Relaxed structures from a DFT study of N on O's site next to Sn on Hf's site in HfO2 (P21/c); on the O site with 4 Hf at 2.14 to 2.25 Å

They can include metastable forms, forms that only their symmetry keeps from distorting, and reference structures, such as a clean host or a free molecule. Many lattices were held, and may come from another functional. Learned potentials proposed many of the starting structures, and made any amorphous part.

A supercell with the defect (47 Hf, 1 N, 95 O and 1 Sn atoms, charge -1), relaxed in r2SCAN:
144
Lattice="-4.2489 10.3633 -5.2169 4.2489 10.3633 5.2169 11.0918 -5.1816 -5.2374" pbc="T T T"
Sn 7.78 5.304 -8.917
O 6.195 6.476 -8.001
O 6.64 3.821 -7.67
O 6.654 9.009 -7.739
O 8.491 0.891 -7.048
O 8.502 6.035 -7.04
O 3.374 6.065 -7.039
O 8.476 11.223 -7.039
Hf 5.087 4.962 -6.753
Hf 5.088 10.141 -6.76
Hf 7.304 2.366 -6.307
Hf 7.319 7.543 -6.344
Hf 2.192 7.557 -6.315
O 8.981 -1.668 -6.029
O 3.901 3.474 -6.02
O 9.022 3.467 -6.021
O -1.183 8.637 -6.027
O 3.909 8.644 -6.031
O 9.028 8.636 -6.046
O 10.751 -3.772 -5.478
O 10.843 1.275 -5.353
O 5.739 6.447 -5.364
O 5.733 1.258 -5.339
O 0.636 6.432 -5.339
O 10.852 6.441 -5.343
O 0.615 11.614 -5.331
O 5.718 11.622 -5.347
O 10.844 11.612 -5.344
O 6.214 3.927 -5.093
O 1.125 9.103 -5.108
O 6.231 9.109 -5.13
O 8.05 1.716 -4.413
O 2.947 6.893 -4.422
O 8.051 6.895 -4.438
O -2.219 12.066 -4.43
O 2.931 12.085 -4.415
O 8.046 12.075 -4.447
Hf 9.787 -2.39 -4.171
Hf 9.792 13.21 -4.161
Hf 4.654 2.805 -4.134
Hf 9.769 2.808 -4.142
Hf -0.443 7.973 -4.138
Hf 4.663 7.992 -4.148
Hf 9.767 7.989 -4.148
Hf -0.491 13.153 -4.129
Hf 4.652 13.174 -4.142
Hf 6.876 0.208 -3.701
Hf 11.983 0.219 -3.719
Hf 1.763 5.392 -3.701
Hf 6.871 5.4 -3.708
Hf 11.993 5.4 -3.699
Hf 1.756 10.577 -3.699
Hf 6.877 10.59 -3.724
Hf 11.983 10.591 -3.719
Hf 6.872 15.765 -3.709
O 8.588 -0.874 -3.423
O 3.471 4.296 -3.406
O 8.58 4.307 -3.421
O -1.558 9.471 -3.378
O 3.481 9.493 -3.428
O 8.586 9.488 -3.432
O 3.467 14.677 -3.424
O 8.569 14.664 -3.411
O 5.304 1.335 -2.726
O 10.415 1.326 -2.74
O 0.2 6.511 -2.725
O 5.3 6.512 -2.737
O 10.399 6.517 -2.739
O 0.192 11.694 -2.717
O 5.305 11.699 -2.74
O 10.419 11.694 -2.736
O 5.3 16.882 -2.732
O 5.792 -1.335 -2.504
O 0.67 3.85 -2.506
O 5.787 3.848 -2.491
O 10.892 3.846 -2.514
O 0.711 9.024 -2.485
O 5.793 9.026 -2.517
O 10.9 9.031 -2.515
O 0.668 14.209 -2.495
O 5.781 14.216 -2.508
O 2.508 0.874 -1.826
O 7.613 0.868 -1.805
O 2.508 6.048 -1.807
O 7.616 6.055 -1.818
O 12.706 6.059 -1.82
O 2.507 11.236 -1.809
O 7.619 11.243 -1.826
O 2.494 16.426 -1.807
Hf 4.217 -0.217 -1.529
Hf -0.895 4.969 -1.521
Hf 4.22 4.953 -1.512
Hf 9.335 4.967 -1.535
Hf -0.86 10.134 -1.497
Hf 4.226 10.146 -1.538
Hf 9.336 10.154 -1.543
Hf -0.887 15.335 -1.519
Hf 4.202 15.342 -1.535
Hf 1.304 2.364 -1.107
Hf 6.433 2.373 -1.087
Hf 11.558 2.372 -1.1
Hf 1.334 7.551 -1.087
Hf 6.435 7.555 -1.1
Hf 11.55 7.562 -1.101
Hf 1.324 12.74 -1.089
Hf 6.438 12.744 -1.104
Hf 1.29 17.988 -1.056
O 3.033 3.46 -0.794
O 8.148 3.466 -0.814
O 13.244 3.468 -0.842
O 3.05 8.643 -0.813
O 8.152 8.647 -0.822
O 3.041 13.826 -0.814
O 4.869 6.436 -0.118
O 9.975 6.442 -0.127
O 4.874 11.622 -0.14
O 5.344 3.917 0.121
O 10.464 3.929 0.099
O 0.245 3.962 0.102
O 0.254 9.106 0.122
O 5.363 9.107 0.086
O 10.459 9.113 0.1
O 0.246 14.287 0.115
O 5.358 14.288 0.105
N 0.237 19.542 0.111
O 2.074 6.897 0.803
O 7.181 6.902 0.791
O 12.289 6.909 0.791
O 2.074 12.082 0.8
O 7.19 12.08 0.782
O 2.092 17.252 0.803
Hf 3.791 7.999 1.086
Hf 8.899 7.989 1.073
Hf 3.79 13.174 1.078
Hf 5.996 5.408 1.533
Hf 6.008 10.577 1.499
O 2.604 4.305 1.806
O 2.604 9.487 1.8
O 7.731 9.493 1.791
O 2.606 14.667 1.806
O 4.455 11.693 2.449
O 4.419 6.524 2.5
O 4.935 9.032 2.672
Hf 3.378 10.162 3.717
